Relaxed structures from a DFT study of interstitial O in amorphous In-Ga oxide (In:Ga = 1:2)

They can include metastable forms and reference structures, such as a clean host or a free molecule. Learned potentials proposed many of the starting structures, and made any amorphous part.

A periodic cell (Ga48In24O109), relaxed in r2SCAN:
181
Lattice="13.1035 0 0 0 13.1035 0 0 0 13.1035" pbc="T T T"
O 3.139 9.997 0.007
O 5.438 1.188 0.106
O 3.084 12.873 0.053
In 9.304 10.343 0.162
Ga 4.524 6.146 0.262
O 0.692 8.292 0.409
O 0.572 11.237 0.824
O 6.451 6.511 0.86
O 8.563 8.534 0.921
O 5.947 9.464 1.019
O 10.844 0.717 1.113
Ga 3.337 1.297 1.066
O 8.613 2.77 1.14
O 6.025 3.538 1.165
In 7.834 4.844 1.174
O 9.772 5.963 1.159
O 3.615 7.77 1.192
Ga 11.716 5.32 1.444
Ga 4.183 9.524 1.527
O 11.067 9.995 1.494
In 6.907 1.624 1.587
Ga 0.406 3.086 1.61
O 11.575 3.415 1.667
O 9.056 11.731 1.663
Ga 6.936 8.071 1.755
O 4.118 5.342 1.922
O 1.694 1.862 2.043
Ga 10.179 2.281 1.962
In 10.208 7.979 2.085
Ga 0.521 7.899 2.241
O 0.421 4.797 2.285
O 12.013 6.968 2.3
In 11.021 11.995 2.341
O 4.177 1.035 2.638
O 6.823 12.928 2.589
Ga 5.12 3.933 2.761
In 1.255 11.175 2.818
Ga 3.535 6.786 2.947
O 3.212 10.301 2.862
O 1.721 6.913 3.208
Ga 8.116 11.844 3.227
O 7.74 4.941 3.317
O 0.217 9.402 3.269
O 7.544 7.804 3.433
O 4.746 8.265 3.412
O 12.684 12.479 3.372
Ga 2.761 1.633 3.731
O 9.674 2.194 3.733
O 6.502 2.455 3.681
O 6.33 5.176 3.658
O 3.683 3.357 3.785
O 2.101 12.745 3.92
Ga 0.588 5.513 4.021
In 5.624 0.513 4.145
O 10.126 8.664 4.088
O 9.745 12.273 4.175
O 7.552 10.429 4.26
Ga 4.176 9.703 4.451
O 4.125 6.128 4.668
In 6.014 7.042 4.732
In 8.137 3.428 4.776
Ga 8.419 8.803 4.824
O 4.92 11.447 4.769
Ga 0.388 0.162 4.854
O 1.297 1.853 4.856
O 12.451 4.109 4.903
In 12.051 8.92 4.871
O 12.793 6.854 5.024
Ga 3.611 4.478 5.247
O 9.818 5.178 5.228
In 10.205 0.987 5.316
O 1.784 4.755 5.343
O 3.982 1.001 5.375
O 7.131 12.867 5.46
O 2.782 9.91 5.674
O 11.649 10.868 5.667
Ga 6.484 11.039 5.742
In 3.052 12.109 5.694
Ga 0.727 3.284 5.792
O 5.65 9.122 5.838
Ga 9.91 11.284 5.823
O 12.15 0.964 5.965
O 7.716 7.443 6
Ga 11.376 4.898 6.161
O 1.005 12.253 6.302
O 8.758 2.119 6.391
O 8.886 9.908 6.437
O 7.407 4.67 6.471
Ga 8.733 5.969 6.457
O 4.648 3.742 6.555
Ga 0.378 7.14 6.741
O 12.829 8.834 6.834
Ga 4.564 1.918 6.856
O 9.519 12.706 6.917
Ga 7.734 0.489 7.088
O 2.162 7.467 7.186
O 5.16 6.534 7.257
Ga 2.669 9.272 7.366
In 12.917 10.907 7.362
O 12.595 5.712 7.454
Ga 5.833 8.319 7.499
O 0.516 2.853 7.565
O 10.752 3.864 7.583
O 6.723 11.247 7.606
O 3.664 12.032 7.641
O 6.063 1.228 7.651
Ga 12.732 1.259 7.74
Ga 6.211 4.984 7.817
Ga 3.405 6.33 7.914
O 9.726 6.28 7.963
O 2.555 4.739 8.108
O 3.235 1.688 8.153
Ga 9.603 2.508 8.153
Ga 8.326 10.187 8.237
O 4.242 9.011 8.36
O 1.508 10.167 8.493
O 11.111 1.404 8.554
O 7.183 8.755 8.626
Ga 2.646 0.041 8.762
O 0.722 0.092 8.787
O 8.403 1.156 8.808
In 0.556 4.55 8.87
In 5.122 11.343 9.026
O 11.697 11.332 9.025
O 5.652 3.793 9.063
O 9.808 9.144 9.111
Ga 10.476 4.951 9.162
O 7.101 6.019 9.173
In 3.643 3.358 9.317
In 8.706 7.417 9.395
O 8.726 11.489 9.508
In 10.265 12.908 9.483
O 9.156 3.676 9.631
In 6.54 1.891 9.65
O 3.714 6.621 9.716
O 12.019 4.143 10.092
O 0.73 6.356 10.128
Ga 11.027 9.997 10.128
O 3.489 12.24 10.15
Ga 1.168 9.807 10.23
Ga 4.177 8.419 10.289
O 6.22 12.846 10.376
O 2.116 4.042 10.637
O 10.324 6.312 10.565
O 5.234 9.94 10.585
Ga 0.422 0.011 10.669
O 12.624 9.052 10.718
O 4.614 2.124 10.774
Ga 2.376 5.931 10.829
O 1.78 1.177 10.972
O 2.416 8.678 10.953
Ga 7.826 12.183 10.971
O 11.822 0.335 11.132
In 6.53 5.916 11.129
In 12.242 6.941 11.316
O 1.005 11.38 11.251
O 9.166 0.254 11.428
Ga 8.787 3.391 11.44
O 7.118 2.685 11.522
O 8.001 7.633 11.452
In 4.476 0.186 11.604
O 5.153 7.539 11.733
O 10.786 10.723 11.825
Ga 1.933 2.7 11.928
Ga 11.993 3.72 11.888
In 6.495 9.137 12.046
O 10.425 2.74 12.091
O 5.061 4.827 12.061
O 8.341 5.082 12.171
O 7.639 10.838 12.166
Ga 10.603 0.866 12.392
Ga 5.286 2.992 12.439
Ga 9.461 6.745 12.384
O 2.714 6.351 12.527
O 12.102 5.35 12.724
O 10.907 7.95 12.652
O 0.318 2.917 12.803
Ga 2.437 8.199 12.84
Ga 2.037 11.439 12.831
In 12.357 9.793 12.948
O 3.345 2.794 13.082

A periodic cell (Ga48In24O109), relaxed in HSE06:
181
Lattice="13.1035 0 0 0 13.1035 0 0 0 13.1035" pbc="T T T"
O 3.154 9.997 0.012
O 3.099 12.879 0.045
O 5.472 1.201 0.103
In 9.306 10.348 0.158
Ga 4.52 6.147 0.265
O 0.705 8.307 0.42
O 6.468 6.506 0.848
O 0.597 11.227 0.818
O 8.59 8.545 0.925
O 5.951 9.452 1.001
O 10.818 0.71 1.106
Ga 3.317 1.294 1.078
O 8.609 2.774 1.16
O 6.036 3.546 1.177
In 7.847 4.843 1.18
O 9.772 5.971 1.165
O 3.622 7.766 1.184
Ga 11.711 5.32 1.439
Ga 4.191 9.513 1.535
O 11.076 10.011 1.488
In 6.905 1.639 1.603
Ga 0.403 3.092 1.602
O 11.575 3.41 1.659
Ga 6.957 8.069 1.727
O 9.053 11.706 1.674
O 4.128 5.354 1.926
O 1.689 1.87 2.047
Ga 10.18 2.281 1.964
In 10.229 7.992 2.075
Ga 0.523 7.896 2.244
O 0.401 4.793 2.29
O 12.015 6.972 2.283
In 11.01 12 2.343
O 4.164 1.015 2.642
O 6.836 12.951 2.609
Ga 5.128 3.952 2.76
In 1.252 11.167 2.814
Ga 3.535 6.789 2.95
O 3.21 10.304 2.856
O 1.723 6.899 3.192
Ga 8.114 11.845 3.23
O 7.726 4.937 3.319
O 0.222 9.396 3.275
O 7.52 7.839 3.42
O 4.721 8.274 3.405
O 12.676 12.462 3.368
O 6.351 5.185 3.649
Ga 2.764 1.627 3.738
O 9.687 2.204 3.738
O 6.514 2.457 3.694
O 3.701 3.349 3.772
O 2.087 12.724 3.932
Ga 0.588 5.509 4.019
O 10.128 8.657 4.076
In 5.623 0.523 4.15
O 9.741 12.284 4.171
O 7.562 10.446 4.287
Ga 4.161 9.706 4.452
O 4.142 6.125 4.663
In 6.014 7.064 4.712
In 8.147 3.438 4.778
Ga 8.422 8.806 4.818
O 4.906 11.439 4.783
Ga 0.383 0.147 4.852
O 1.299 1.838 4.858
O 12.458 4.111 4.912
In 12.045 8.924 4.861
O 12.804 6.861 5.005
Ga 3.617 4.475 5.228
O 9.817 5.158 5.247
In 10.211 0.994 5.31
O 1.79 4.738 5.319
O 3.983 0.99 5.377
O 7.098 12.872 5.487
O 2.781 9.913 5.685
O 11.624 10.853 5.675
Ga 6.469 11.043 5.748
In 3.04 12.104 5.706
Ga 0.733 3.276 5.783
O 5.635 9.085 5.82
Ga 9.891 11.293 5.822
O 12.148 0.964 5.958
O 7.732 7.431 5.96
Ga 11.377 4.879 6.168
O 0.986 12.235 6.302
O 8.772 2.138 6.382
O 8.889 9.909 6.444
O 4.614 3.728 6.543
O 7.406 4.675 6.49
Ga 8.732 5.968 6.458
Ga 0.376 7.139 6.72
O 12.828 8.83 6.808
Ga 4.558 1.919 6.857
O 9.505 12.731 6.888
Ga 7.742 0.547 7.068
O 2.156 7.456 7.179
O 5.162 6.53 7.296
O 12.596 5.716 7.442
Ga 2.65 9.26 7.366
In 12.902 10.888 7.352
Ga 5.807 8.333 7.499
O 0.505 2.86 7.556
O 10.761 3.862 7.597
O 6.667 11.159 7.609
O 6.058 1.23 7.652
Ga 12.732 1.262 7.734
O 3.639 12.038 7.653
Ga 6.235 5.007 7.854
Ga 3.401 6.332 7.925
O 9.712 6.275 7.973
O 2.544 4.748 8.131
O 3.238 1.694 8.162
Ga 9.616 2.509 8.164
Ga 8.308 10.162 8.235
O 4.218 8.995 8.357
O 11.108 1.383 8.547
O 1.481 10.142 8.491
O 7.19 8.708 8.604
O 0.724 0.111 8.793
Ga 2.643 0.058 8.775
O 8.396 1.18 8.797
In 0.549 4.559 8.861
O 5.638 3.774 9.03
O 11.685 11.314 9.014
In 5.107 11.366 9.03
Ga 10.478 4.955 9.166
O 7.118 5.988 9.233
O 9.783 9.141 9.15
In 3.642 3.363 9.312
In 8.702 7.404 9.41
O 8.708 11.506 9.464
In 10.27 12.893 9.477
In 6.536 1.898 9.644
O 9.176 3.677 9.636
O 3.691 6.631 9.724
O 12.027 4.149 10.091
O 0.719 6.343 10.148
Ga 11.031 9.986 10.133
Ga 1.164 9.809 10.235
O 3.51 12.278 10.156
Ga 4.169 8.418 10.286
O 6.222 12.852 10.379
O 2.134 4.041 10.642
O 10.328 6.315 10.569
O 5.238 9.935 10.555
Ga 0.425 0.013 10.672
O 12.626 9.051 10.726
O 4.623 2.138 10.776
Ga 2.369 5.925 10.833
Ga 7.829 12.177 10.947
O 1.768 1.185 10.981
O 2.418 8.694 10.96
O 11.824 0.32 11.134
In 6.55 5.94 11.184
O 1.027 11.388 11.246
In 12.237 6.937 11.318
O 9.182 0.229 11.407
Ga 8.791 3.401 11.434
O 7.125 2.698 11.502
O 8.007 7.636 11.47
In 4.493 0.214 11.612
O 5.162 7.552 11.723
O 10.792 10.7 11.833
Ga 1.941 2.704 11.928
Ga 11.993 3.721 11.884
In 6.484 9.154 12.028
O 10.427 2.735 12.084
O 5.079 4.834 12.078
O 7.66 10.824 12.136
O 8.358 5.082 12.187
Ga 10.601 0.864 12.381
Ga 5.3 2.995 12.441
Ga 9.471 6.749 12.394
O 2.722 6.362 12.521
O 12.086 5.347 12.721
O 10.924 7.941 12.656
O 0.327 2.937 12.8
Ga 2.442 8.207 12.842
Ga 2.059 11.438 12.828
In 12.363 9.791 12.958
O 3.352 2.774 13.081

A periodic cell (Ga48In24O109, charge -1, net moment 1 μB), relaxed in r2SCAN:
181
Lattice="13.1035 0 0 0 13.1035 0 0 0 13.1035" pbc="T T T"
O 5.444 1.164 0.022
O 3.073 12.869 0.032
In 9.266 10.462 0.226
Ga 4.54 6.149 0.268
O 0.712 8.312 0.384
O 6.467 6.564 0.843
O 0.606 11.208 0.833
O 8.566 8.584 0.858
O 10.685 0.695 0.989
O 8.514 2.817 1.033
O 5.958 9.502 1.015
Ga 3.269 1.295 1.067
O 5.976 3.504 1.142
O 9.701 6 1.248
O 3.648 7.778 1.194
In 7.753 4.882 1.304
O 11.377 3.498 1.401
In 6.865 1.596 1.508
Ga 11.669 5.341 1.474
Ga 4.202 9.547 1.493
O 11.081 10.056 1.509
Ga 6.961 8.129 1.74
Ga 10.098 2.287 1.836
Ga 0.123 2.798 1.844
O 9.061 11.741 1.797
O 4.259 5.359 1.964
In 10.225 8.031 2.042
O 1.695 1.814 2.076
Ga 0.543 7.907 2.195
O 12.043 6.985 2.289
In 11.009 12.116 2.386
O 0.194 4.586 2.489
O 4.167 0.984 2.599
O 6.852 12.95 2.554
Ga 5.221 3.897 2.821
In 1.311 11.116 2.813
Ga 3.634 6.791 2.948
O 3.268 10.199 2.902
O 12.076 1.715 3.083
O 1.785 6.863 3.1
O 0.28 9.346 3.303
O 6.868 4.936 3.422
O 7.678 7.761 3.358
O 4.897 8.155 3.438
Ga 8.169 12.008 3.395
O 12.734 12.381 3.398
O 9.458 2.497 3.572
Ga 2.758 1.585 3.726
O 6.394 2.413 3.699
O 3.661 3.334 3.725
Ga 0.702 5.564 3.931
O 2.124 12.693 3.909
In 5.593 0.427 4.092
O 10.144 8.631 4.061
O 7.542 10.438 4.168
O 9.814 12.523 4.229
In 6.234 6.713 4.524
Ga 4.317 9.613 4.477
O 4.236 6.002 4.636
In 7.94 3.469 4.745
O 4.965 11.434 4.73
Ga 8.432 8.869 4.791
In 12.024 8.917 4.848
Ga 0.42 0.083 4.897
O 1.352 1.772 4.964
In 10.769 1.838 4.995
O 12.785 6.697 4.999
O 12.11 3.587 5.234
Ga 3.543 4.407 5.205
O 3.988 0.938 5.346
O 1.674 4.673 5.29
O 9.815 5.233 5.253
O 7.222 12.842 5.359
O 2.862 9.821 5.647
O 11.645 10.848 5.674
Ga 6.543 11.023 5.727
In 3.097 12.019 5.654
O 5.702 9.196 5.831
Ga 9.981 11.53 5.823
Ga 0.69 3.192 5.861
O 7.697 7.446 5.928
O 12.151 0.748 6.074
Ga 11.339 4.921 6.248
O 8.966 2.157 6.283
O 8.905 10.034 6.318
O 1.067 12.114 6.283
O 7.341 4.741 6.437
O 4.55 3.693 6.519
Ga 8.729 6.009 6.484
Ga 0.415 7.084 6.692
O 12.861 8.773 6.749
Ga 4.579 1.878 6.806
Ga 7.882 0.582 6.94
O 2.188 7.417 7.14
O 9.425 12.567 7.199
O 5.147 6.514 7.278
O 12.636 5.679 7.441
Ga 5.853 8.292 7.417
Ga 2.693 9.234 7.351
In 12.907 10.851 7.356
O 6.165 1.291 7.497
O 6.718 11.252 7.586
O 3.668 11.941 7.617
O 0.543 2.804 7.661
O 10.743 3.936 7.712
Ga 12.722 1.22 7.808
Ga 6.214 5.031 7.872
Ga 3.404 6.293 7.941
O 9.699 6.3 7.996
O 3.283 1.601 8.133
O 2.501 4.723 8.125
Ga 8.35 10.247 8.135
Ga 9.629 2.543 8.179
O 4.257 8.954 8.345
O 7.226 8.763 8.511
O 1.487 10.075 8.48
O 11.119 1.438 8.627
O 8.391 1.243 8.749
Ga 2.644 13.064 8.706
O 0.737 0.031 8.781
In 0.498 4.529 8.945
O 5.588 3.782 9.004
O 9.86 9.146 9.009
In 5.149 11.323 9
O 11.701 11.322 9.011
O 7.101 6.035 9.212
In 3.57 3.305 9.291
Ga 10.415 4.975 9.281
In 10.158 12.865 9.32
In 8.694 7.485 9.397
In 6.529 1.907 9.578
O 8.697 11.368 9.596
O 9.093 3.712 9.68
O 3.7 6.591 9.74
Ga 10.984 10.018 10.12
O 3.472 12.201 10.125
O 11.986 4.206 10.218
O 0.731 6.37 10.15
Ga 1.147 9.766 10.23
Ga 4.193 8.399 10.268
O 6.191 12.867 10.308
O 10.288 6.373 10.609
O 5.261 9.924 10.553
O 4.591 2.129 10.725
O 2.067 4.016 10.671
O 12.592 9.048 10.739
Ga 0.407 13.09 10.663
Ga 2.366 5.899 10.857
O 2.434 8.677 10.95
O 1.731 1.182 10.996
Ga 7.775 12.191 10.961
O 11.797 0.244 11.092
In 6.544 5.931 11.175
O 0.996 11.349 11.243
O 9.102 0.292 11.318
In 12.232 6.933 11.349
O 7.988 7.682 11.441
O 7.051 2.738 11.466
Ga 8.73 3.413 11.499
In 4.429 0.206 11.553
O 5.157 7.56 11.74
O 10.731 10.69 11.835
Ga 1.836 2.69 11.998
O 10.381 2.721 12.036
Ga 11.955 3.712 12.035
In 6.507 9.175 12.042
O 5.045 4.841 12.063
O 8.316 5.121 12.241
O 7.57 10.933 12.248
Ga 10.558 0.848 12.268
Ga 5.259 2.988 12.406
Ga 9.409 6.795 12.434
O 2.718 6.345 12.553
O 10.913 7.922 12.735
O 12.15 5.387 12.777
Ga 2.462 8.199 12.827
Ga 2.038 11.434 12.808
O 0.244 2.822 12.924
In 12.33 9.812 12.948
O 3.326 2.765 13.056
O 3.157 10.001 13.098

A periodic cell (Ga48In24O109, charge -1, net moment 1 μB), relaxed in HSE06:
181
Lattice="13.1035 0 0 0 13.1035 0 0 0 13.1035" pbc="T T T"
O 5.493 1.168 0.01
O 3.17 9.993 0.004
O 3.087 12.867 0.028
In 9.28 10.42 0.183
Ga 4.535 6.137 0.273
O 0.723 8.314 0.409
O 6.474 6.543 0.833
O 0.626 11.184 0.831
O 8.59 8.566 0.854
O 10.68 0.705 1.009
O 5.957 9.479 0.997
Ga 3.248 1.283 1.081
O 8.509 2.815 1.091
O 5.985 3.501 1.145
O 3.65 7.769 1.198
In 7.761 4.869 1.301
O 9.696 6.007 1.25
O 11.381 3.51 1.399
In 6.862 1.593 1.525
Ga 11.658 5.35 1.459
Ga 4.205 9.531 1.509
O 11.08 10.041 1.509
Ga 6.975 8.113 1.703
O 9.051 11.724 1.712
Ga 0.146 2.837 1.814
Ga 10.109 2.301 1.858
O 4.26 5.361 1.968
O 1.693 1.821 2.078
In 10.224 8.027 2.058
Ga 0.538 7.898 2.214
O 12.034 6.986 2.284
In 10.985 12.092 2.381
O 0.2 4.605 2.477
O 4.157 0.956 2.603
O 6.845 12.944 2.558
Ga 5.223 3.898 2.812
In 1.291 11.107 2.82
O 3.26 10.199 2.901
Ga 3.627 6.788 2.953
O 12.094 1.791 3.091
O 1.781 6.856 3.115
O 7.661 7.762 3.332
O 0.271 9.335 3.32
Ga 8.146 11.918 3.301
O 6.87 4.92 3.423
O 4.87 8.159 3.447
O 12.71 12.36 3.392
O 9.489 2.531 3.605
Ga 2.763 1.572 3.733
O 6.394 2.391 3.694
O 3.678 3.319 3.713
Ga 0.701 5.549 3.941
O 2.103 12.676 3.921
In 5.592 0.403 4.099
O 10.13 8.634 4.065
O 7.499 10.414 4.155
O 9.753 12.398 4.168
In 6.235 6.717 4.494
Ga 4.303 9.62 4.486
O 4.261 5.988 4.624
In 7.908 3.445 4.743
Ga 8.408 8.862 4.783
In 12.001 8.945 4.848
O 4.945 11.431 4.753
Ga 0.395 0.077 4.882
O 1.353 1.761 4.961
In 10.803 1.987 5.05
O 12.781 6.666 5.016
O 12.162 3.652 5.244
Ga 3.563 4.396 5.187
O 3.989 0.926 5.349
O 1.7 4.659 5.278
O 9.868 5.28 5.261
O 7.182 12.838 5.401
O 2.856 9.833 5.662
O 11.594 10.837 5.712
Ga 6.534 11.022 5.737
In 3.071 12.022 5.67
O 5.692 9.183 5.828
Ga 9.929 11.527 5.808
Ga 0.723 3.186 5.868
O 7.699 7.424 5.886
O 12.147 0.807 6.055
O 8.963 2.186 6.282
Ga 11.378 4.984 6.258
O 8.843 10.046 6.316
O 1.027 12.118 6.282
O 7.361 4.732 6.444
O 4.54 3.671 6.504
Ga 8.739 6.008 6.467
Ga 0.423 7.097 6.685
O 12.869 8.782 6.715
Ga 4.578 1.868 6.81
Ga 7.88 0.605 6.935
O 2.191 7.413 7.134
O 9.417 12.597 7.172
O 5.153 6.506 7.307
Ga 5.825 8.3 7.421
Ga 2.676 9.232 7.355
In 12.889 10.846 7.354
O 6.157 1.285 7.515
O 12.645 5.719 7.481
O 6.671 11.196 7.604
O 3.633 11.952 7.632
O 0.541 2.815 7.662
O 10.76 3.943 7.69
Ga 12.724 1.228 7.806
Ga 6.244 5.042 7.89
Ga 3.406 6.298 7.95
O 9.687 6.3 7.994
O 3.286 1.616 8.143
O 2.506 4.73 8.144
Ga 8.317 10.219 8.145
Ga 9.642 2.556 8.181
O 4.232 8.933 8.343
O 7.225 8.716 8.499
O 1.458 10.055 8.48
O 11.117 1.429 8.62
O 8.392 1.267 8.742
Ga 2.639 13.092 8.726
O 0.737 0.055 8.793
In 0.51 4.536 8.948
O 5.592 3.767 8.973
O 9.835 9.145 9.042
O 11.687 11.32 9.004
In 5.133 11.357 9.01
In 3.587 3.315 9.289
Ga 10.435 4.985 9.261
O 7.116 6.008 9.255
In 10.144 12.863 9.288
In 8.693 7.467 9.406
In 6.532 1.91 9.577
O 8.682 11.385 9.56
O 9.124 3.723 9.667
O 3.682 6.599 9.746
Ga 10.993 10.012 10.119
O 3.494 12.244 10.133
O 11.997 4.203 10.208
O 0.727 6.356 10.178
Ga 1.147 9.77 10.238
Ga 4.178 8.399 10.265
O 6.198 12.874 10.32
O 5.248 9.923 10.526
O 10.293 6.371 10.6
O 4.608 2.143 10.727
O 2.093 4.016 10.673
O 12.598 9.047 10.74
Ga 0.412 13.095 10.677
Ga 2.367 5.896 10.865
Ga 7.783 12.188 10.95
O 1.731 1.186 11.006
O 2.431 8.685 10.963
O 11.816 0.256 11.123
In 6.557 5.947 11.211
O 1.025 11.357 11.24
O 9.131 0.262 11.303
In 12.22 6.931 11.338
O 7.072 2.752 11.446
Ga 8.744 3.432 11.472
O 7.989 7.683 11.45
In 4.443 0.233 11.566
O 5.162 7.566 11.725
O 10.755 10.669 11.837
Ga 1.854 2.695 11.994
O 10.378 2.723 12.038
Ga 11.952 3.716 12.027
In 6.484 9.185 12.017
O 5.064 4.841 12.074
O 8.331 5.121 12.248
O 7.593 10.897 12.204
Ga 10.558 0.848 12.279
Ga 5.282 2.986 12.407
Ga 9.411 6.802 12.444
O 2.73 6.35 12.553
O 10.922 7.918 12.722
O 12.129 5.391 12.764
Ga 2.465 8.2 12.838
Ga 2.057 11.425 12.812
O 0.261 2.858 12.915
In 12.337 9.794 12.964
O 3.341 2.735 13.055

A periodic cell (Ga48In24O109, charge -2), relaxed in r2SCAN:
181
Lattice="13.1035 0 0 0 13.1035 0 0 0 13.1035" pbc="T T T"
O 3.161 9.995 0.013
O 3.064 12.869 0.028
Ga 4.545 6.14 0.279
In 9.3 10.554 0.323
O 0.725 8.303 0.394
O 6.489 6.549 0.845
O 0.612 11.205 0.849
O 10.648 0.737 0.868
O 8.569 8.652 0.89
O 8.551 2.812 1.041
O 5.957 9.485 1.033
Ga 3.136 1.285 1.086
O 5.989 3.483 1.135
O 11.324 3.543 1.176
O 9.694 6.03 1.228
O 3.638 7.761 1.215
In 7.78 4.854 1.309
Ga 11.669 5.347 1.445
In 6.916 1.581 1.477
Ga 4.205 9.524 1.508
O 11.086 10.047 1.534
Ga 6.985 8.118 1.741
Ga 10.164 2.314 1.888
Ga 13.067 2.696 1.887
O 9.178 11.854 1.883
O 4.267 5.339 1.964
In 10.255 8.063 2.03
O 1.595 1.771 2.097
Ga 0.557 7.836 2.19
O 12.042 6.96 2.295
In 11.107 12.427 2.428
O 0.072 4.492 2.535
O 6.87 12.945 2.544
O 4.116 0.966 2.567
Ga 5.207 3.859 2.809
In 1.313 11.043 2.833
O 3.286 10.188 2.918
O 11.803 1.619 2.957
Ga 3.623 6.754 2.964
O 1.769 6.739 3.067
O 0.345 9.243 3.332
O 6.841 4.92 3.431
O 7.658 7.759 3.377
Ga 8.214 12.069 3.443
O 4.875 8.127 3.463
O 9.401 2.651 3.583
O 12.726 12.078 3.561
Ga 2.723 1.549 3.732
O 6.34 2.392 3.696
O 3.618 3.311 3.69
Ga 0.656 5.483 3.938
O 2.116 12.67 3.906
In 5.559 0.398 4.045
O 10.146 8.617 4.071
O 7.57 10.464 4.147
O 9.832 12.64 4.305
In 6.227 6.695 4.538
Ga 4.327 9.603 4.49
O 4.226 5.974 4.645
O 4.971 11.43 4.733
In 7.868 3.447 4.763
Ga 8.432 8.877 4.784
In 12.027 8.95 4.837
Ga 0.388 0.021 4.897
O 1.3 1.738 4.943
In 10.788 1.886 4.903
O 12.778 6.637 5.016
O 12.135 3.608 5.232
Ga 3.53 4.371 5.183
O 3.971 0.922 5.329
O 1.671 4.635 5.298
O 9.887 5.347 5.25
O 7.218 12.854 5.34
O 2.876 9.814 5.66
Ga 6.565 11.028 5.72
In 3.088 12.007 5.657
O 5.718 9.203 5.827
O 11.593 10.804 5.777
Ga 9.973 11.563 5.843
Ga 0.688 3.158 5.878
O 7.689 7.455 5.94
O 12.13 0.757 6.054
Ga 11.389 4.975 6.23
O 8.957 2.161 6.271
O 8.864 10.062 6.308
O 1.063 12.096 6.303
O 4.549 3.659 6.482
O 7.376 4.754 6.453
Ga 8.764 6.039 6.476
Ga 0.456 7.074 6.672
O 12.943 8.777 6.7
Ga 4.572 1.856 6.791
Ga 7.878 0.601 6.928
O 2.228 7.405 7.133
O 9.378 12.548 7.237
O 5.177 6.513 7.278
Ga 5.878 8.297 7.413
Ga 2.703 9.225 7.364
In 12.913 10.835 7.39
O 6.15 1.265 7.49
O 12.664 5.704 7.47
O 6.707 11.253 7.583
O 3.66 11.939 7.621
O 0.549 2.79 7.678
O 10.769 3.963 7.684
Ga 12.704 1.21 7.79
Ga 6.265 5.053 7.902
Ga 3.436 6.282 7.945
O 9.699 6.325 8.012
O 3.28 1.595 8.126
Ga 9.63 2.573 8.132
O 2.518 4.722 8.132
Ga 8.349 10.263 8.136
O 4.278 8.962 8.354
O 7.237 8.771 8.52
O 1.497 10.058 8.5
O 11.101 1.449 8.601
O 8.385 1.278 8.73
Ga 2.638 13.063 8.712
O 0.73 0.022 8.769
O 5.59 3.774 8.967
In 0.503 4.528 8.958
O 9.876 9.156 9.013
In 5.15 11.326 9.002
O 11.695 11.328 9.027
In 3.575 3.297 9.285
Ga 10.44 4.99 9.263
O 7.098 6.059 9.253
In 10.137 12.878 9.308
In 8.704 7.501 9.416
In 6.528 1.902 9.567
O 9.071 3.763 9.608
O 8.689 11.351 9.619
O 3.73 6.596 9.745
O 0.767 6.393 10.133
Ga 10.971 10.04 10.149
O 3.479 12.205 10.13
O 11.993 4.258 10.242
Ga 4.222 8.406 10.281
Ga 1.153 9.761 10.252
O 6.19 12.862 10.3
O 10.291 6.383 10.615
O 5.293 9.932 10.567
Ga 0.4 13.088 10.65
O 4.595 2.131 10.717
O 2.078 4.018 10.674
O 12.594 9.057 10.753
Ga 2.386 5.901 10.852
O 11.783 0.238 11.04
O 1.73 1.182 10.968
O 2.458 8.684 10.96
Ga 7.766 12.188 10.975
In 6.553 5.949 11.22
O 1.007 11.355 11.245
O 9.077 0.318 11.261
In 12.248 6.934 11.326
O 7.051 2.784 11.425
Ga 8.727 3.451 11.426
O 8.004 7.7 11.465
In 4.432 0.213 11.563
O 5.174 7.579 11.765
O 10.369 2.742 11.893
O 10.725 10.698 11.863
Ga 1.816 2.685 11.99
Ga 11.934 3.73 12.101
O 5.044 4.833 12.072
In 6.545 9.201 12.069
Ga 10.539 0.895 12.182
O 8.327 5.127 12.234
O 7.593 10.973 12.309
Ga 5.278 2.973 12.407
Ga 9.43 6.798 12.433
O 2.735 6.343 12.55
O 10.932 7.916 12.735
O 12.248 5.427 12.771
Ga 2.469 8.193 12.833
Ga 2.035 11.424 12.818
O 0.228 2.771 12.911
O 3.318 2.716 13.05
In 12.315 9.8 12.982
O 5.542 1.148 13.066
